Relaxed structures: R-3m Ba2PCl(0001) on Pnma BiF3(101)

6 cells of Ba2PCl(0001) on 2 of BiF3(101), with [01-10] along [10-1]; the film is strained by +2.6% and +0.3% in the plane and −1.1% along its normal. The learned potential PET-MAD placed the film on the substrate, for up to three pairs of terminations. DFT then relaxed up to 6 Å on each side of the interface, with the rest of the substrate held and the rest of the film rigid, and the same atoms of each slab alone.

The interface (36 Ba, 40 Bi, 18 Cl, 120 F and 18 P atoms), relaxed in r2SCAN+rVV10:
232
Lattice="0 8.0665 0 -14.2922 0 0 0 0 56" pbc="T T F"
F -12.513 2.912 7.486
F -5.367 2.912 7.486
F -12.512 6.689 8.008
F -5.366 6.689 8.008
F -10.278 4.95 8.323
F -7.589 4.941 8.329
F -3.131 4.95 8.323
F -0.443 4.941 8.329
Bi -12.515 0.996 8.787
Bi -5.369 0.996 8.787
F -10.237 0.294 9.012
F -7.628 0.299 9.008
F -3.091 0.294 9.012
F -0.482 0.299 9.008
Bi -12.508 4.729 8.964
Bi -5.362 4.729 8.964
Bi -8.938 6.167 9.577
Bi -1.792 6.167 9.577
F -13.837 2.583 9.726
F -11.168 2.583 9.717
F -6.691 2.583 9.726
F -4.022 2.583 9.717
Bi -8.936 1.863 10.214
Bi -1.79 1.863 10.214
F -13.836 6.144 10.452
F -11.175 6.149 10.455
F -6.69 6.144 10.452
F -4.029 6.149 10.455
F -8.937 4.353 10.888
F -1.79 4.353 10.888
F -12.511 0.53 10.974
F -5.365 0.53 10.974
F -8.933 0.016 11.438
F -1.787 0.016 11.438
F -12.512 4.212 11.735
F -5.366 4.212 11.735
F -10.21 2.35 12.153
F -3.064 2.35 12.153
F -7.654 2.354 12.153
F -0.508 2.354 12.153
Bi -12.511 6.428 12.35
Bi -5.365 6.428 12.35
Bi -12.509 2.161 12.883
Bi -5.363 2.161 12.883
F -10.221 5.926 12.891
F -7.652 5.925 12.882
F -3.075 5.926 12.891
F -0.506 5.925 12.882
F -13.806 0.199 13.363
F -11.205 0.199 13.363
F -6.66 0.199 13.363
F -4.059 0.199 13.363
Bi -8.933 3.97 13.351
Bi -1.786 3.97 13.351
Bi -8.933 7.684 13.847
Bi -1.786 7.684 13.847
F -13.806 3.77 14.08
F -11.205 3.77 14.08
F -6.66 3.77 14.08
F -4.059 3.77 14.08
F -8.933 1.964 14.652
F -1.786 1.964 14.652
F -12.506 6.161 14.757
F -5.36 6.161 14.757
F -8.933 5.673 15.156
F -1.786 5.673 15.156
F -12.506 1.803 15.261
F -5.36 1.803 15.261
F -10.233 8.064 15.832
F -7.632 8.064 15.832
F -3.087 8.064 15.832
F -0.486 8.064 15.832
Bi -12.506 4.15 16.066
Bi -5.36 4.15 16.066
F -10.233 3.569 16.55
F -7.632 3.569 16.55
F -3.087 3.569 16.55
F -0.486 3.569 16.55
Bi -12.506 7.864 16.562
Bi -5.36 7.864 16.562
Bi -8.933 1.603 17.023
Bi -1.786 1.603 17.023
F -13.806 5.898 17.036
F -11.205 5.898 17.036
F -6.66 5.898 17.036
F -4.059 5.898 17.036
Bi -8.933 5.317 17.519
Bi -1.786 5.317 17.519
F -13.806 1.403 17.753
F -11.205 1.403 17.753
F -6.66 1.403 17.753
F -4.059 1.403 17.753
F -8.933 7.664 18.325
F -1.786 7.664 18.325
F -12.506 3.794 18.43
F -5.36 3.794 18.43
F -8.933 3.306 18.829
F -1.786 3.306 18.829
F -12.506 7.503 18.934
F -5.36 7.503 18.934
F -10.233 5.697 19.505
F -7.632 5.697 19.505
F -3.087 5.697 19.505
F -0.486 5.697 19.505
Bi -12.506 1.784 19.739
Bi -5.36 1.784 19.739
F -10.233 1.202 20.223
F -7.632 1.202 20.223
F -3.087 1.202 20.223
F -0.486 1.202 20.223
Bi -12.506 5.497 20.235
Bi -5.36 5.497 20.235
F -13.795 3.541 20.75
F -11.237 3.565 20.731
F -6.634 3.564 20.721
Bi -8.954 7.303 20.674
Bi -1.784 7.36 20.667
F -4.076 3.55 20.752
Bi -8.93 3.041 21.218
Bi -1.798 3.143 21.26
F -11.175 7.02 21.547
F -6.68 7.033 21.544
F -13.789 7.133 21.541
F -4.088 7.116 21.538
F -1.802 5.271 21.795
F -8.928 5.261 21.923
F -12.333 1.298 22.101
F -5.512 1.31 22.123
F -8.923 0.806 22.381
F -1.83 0.702 22.57
F -12.509 5.131 22.657
F -5.373 5.124 22.695
F -10.21 3.14 23.167
F -7.635 3.144 23.158
F -3.08 3.402 23.2
F -0.531 3.399 23.189
Bi -12.603 7.5 23.447
Bi -5.336 7.517 23.402
Bi -12.483 3.163 23.844
Bi -5.416 3.208 23.925
F -13.985 1.094 24.013
F -3.906 1.075 24.116
F -0.371 6.542 24.061
F -3.216 6.562 24.122
F -7.631 6.996 24.265
F -10.264 6.982 24.407
Bi -8.935 0.846 24.669
F -11.353 1.286 24.704
F -6.552 1.258 24.698
Bi -8.995 4.911 24.674
Bi -1.828 0.25 24.767
Bi -1.782 4.413 24.93
F -11.238 4.48 25.138
F -6.688 4.461 25.221
F -13.832 3.843 25.541
F -1.81 2.374 25.616
F -4.016 3.928 25.583
F -8.968 2.921 25.718
F -9.117 5.346 26.729
Cl -13.723 7.923 26.656
Cl -3.789 7.987 26.819
F -1.732 4.603 27.11
Cl -8.649 0.207 27.152
Ba -13.635 2.878 28.39
Ba -3.798 2.917 28.431
Ba -8.728 3.055 28.504
Ba -11.111 6.847 28.479
Ba -6.269 6.891 28.602
Ba -1.554 6.809 28.717
P -11.139 1.584 30.031
P -6.29 1.6 30.084
P -1.557 1.574 30.206
P -13.431 5.51 30.243
P -3.965 5.53 30.304
P -8.707 5.627 30.316
Ba -13.427 0.224 31.815
Ba -8.727 0.287 31.785
Ba -3.968 0.245 31.854
Ba -11.093 4.222 31.858
Ba -6.332 4.231 31.89
Ba -1.547 4.223 31.93
Cl -13.469 2.917 33.856
Cl -8.705 2.917 33.856
Cl -3.941 2.917 33.856
Cl -11.087 6.95 33.856
Cl -6.323 6.95 33.856
Cl -1.558 6.95 33.856
Ba -11.086 1.569 35.874
Ba -6.322 1.569 35.874
Ba -1.558 1.569 35.874
Ba -13.468 5.602 35.874
Ba -8.704 5.602 35.874
Ba -3.94 5.602 35.874
P -13.467 0.229 37.538
P -8.703 0.229 37.538
P -3.939 0.229 37.538
P -11.085 4.262 37.538
P -6.321 4.262 37.538
P -1.557 4.262 37.538
Ba -13.468 2.923 39.2
Ba -8.704 2.923 39.2
Ba -3.94 2.923 39.2
Ba -11.086 6.956 39.2
Ba -6.322 6.956 39.2
Ba -1.558 6.956 39.2
Cl -11.087 1.572 41.217
Cl -6.323 1.572 41.217
Cl -1.558 1.572 41.217
Cl -13.469 5.605 41.217
Cl -8.705 5.605 41.217
Cl -3.941 5.605 41.217
Ba -13.47 0.178 43.302
Ba -8.706 0.178 43.302
Ba -3.942 0.178 43.302
Ba -11.087 4.319 43.265
Ba -6.323 4.319 43.265
Ba -1.559 4.319 43.265
P -13.469 2.929 44.874
P -8.704 2.929 44.874
P -3.941 2.929 44.874
P -11.086 6.979 44.992
P -6.322 6.979 44.992
P -1.558 6.979 44.992
Ba -11.086 1.729 46.525
Ba -6.322 1.729 46.525
Ba -1.558 1.729 46.525
Ba -13.469 5.498 46.689
Ba -8.704 5.498 46.689
Ba -3.94 5.498 46.689
Cl -11.084 4.231 48.371
Cl -6.32 4.231 48.371
Cl -1.556 4.231 48.371

The strained slab of R-3m Ba2PCl(0001) alone (36 Ba, 18 Cl and 18 P atoms), relaxed in r2SCAN+rVV10:
72
Lattice="0 8.0665 0 -14.2922 0 0 0 0 35.84" pbc="T T F"
Cl -13.496 0.233 7.139
Cl -8.732 0.233 7.139
Cl -3.968 0.233 7.139
Ba -11.114 7.035 8.788
Ba -6.35 7.035 8.788
Ba -1.586 7.035 8.788
Ba -13.496 2.746 8.955
Ba -8.732 2.746 8.955
Ba -3.968 2.746 8.955
P -13.496 5.553 10.487
P -8.732 5.553 10.487
P -3.968 5.553 10.487
P -11.115 1.54 10.609
P -6.35 1.54 10.609
P -1.586 1.54 10.609
Ba -13.496 0.155 12.234
Ba -8.732 0.155 12.234
Ba -3.968 0.155 12.234
Ba -11.114 4.28 12.188
Ba -6.35 4.28 12.188
Ba -1.586 4.28 12.188
Cl -13.495 2.895 14.24
Cl -8.731 2.895 14.24
Cl -3.967 2.895 14.24
Cl -11.114 6.928 14.24
Cl -6.349 6.928 14.24
Cl -1.585 6.928 14.24
Ba -11.113 1.547 16.258
Ba -6.349 1.547 16.258
Ba -1.585 1.547 16.258
Ba -13.495 5.581 16.258
Ba -8.731 5.581 16.258
Ba -3.967 5.581 16.258
P -13.494 0.207 17.922
P -8.73 0.207 17.922
P -3.966 0.207 17.922
P -11.112 4.241 17.922
P -6.348 4.241 17.922
P -1.584 4.241 17.922
Ba -13.495 2.901 19.584
Ba -8.731 2.901 19.584
Ba -3.967 2.901 19.584
Ba -11.113 6.935 19.584
Ba -6.349 6.935 19.584
Ba -1.585 6.935 19.584
Cl -11.114 1.551 21.601
Cl -6.349 1.551 21.601
Cl -1.585 1.551 21.601
Cl -13.495 5.584 21.601
Cl -8.731 5.584 21.601
Cl -3.967 5.584 21.601
Ba -11.114 4.298 23.649
Ba -6.35 4.298 23.649
Ba -1.586 4.298 23.649
Ba -13.497 0.157 23.686
Ba -8.733 0.157 23.686
Ba -3.969 0.157 23.686
P -13.495 2.907 25.258
P -8.731 2.907 25.258
P -3.967 2.907 25.258
P -11.113 6.958 25.376
P -6.349 6.958 25.376
P -1.585 6.958 25.376
Ba -11.113 1.708 26.909
Ba -6.349 1.708 26.909
Ba -1.585 1.708 26.909
Ba -13.495 5.477 27.073
Ba -8.731 5.477 27.073
Ba -3.967 5.477 27.073
Cl -11.111 4.21 28.755
Cl -6.347 4.21 28.755
Cl -1.583 4.21 28.755
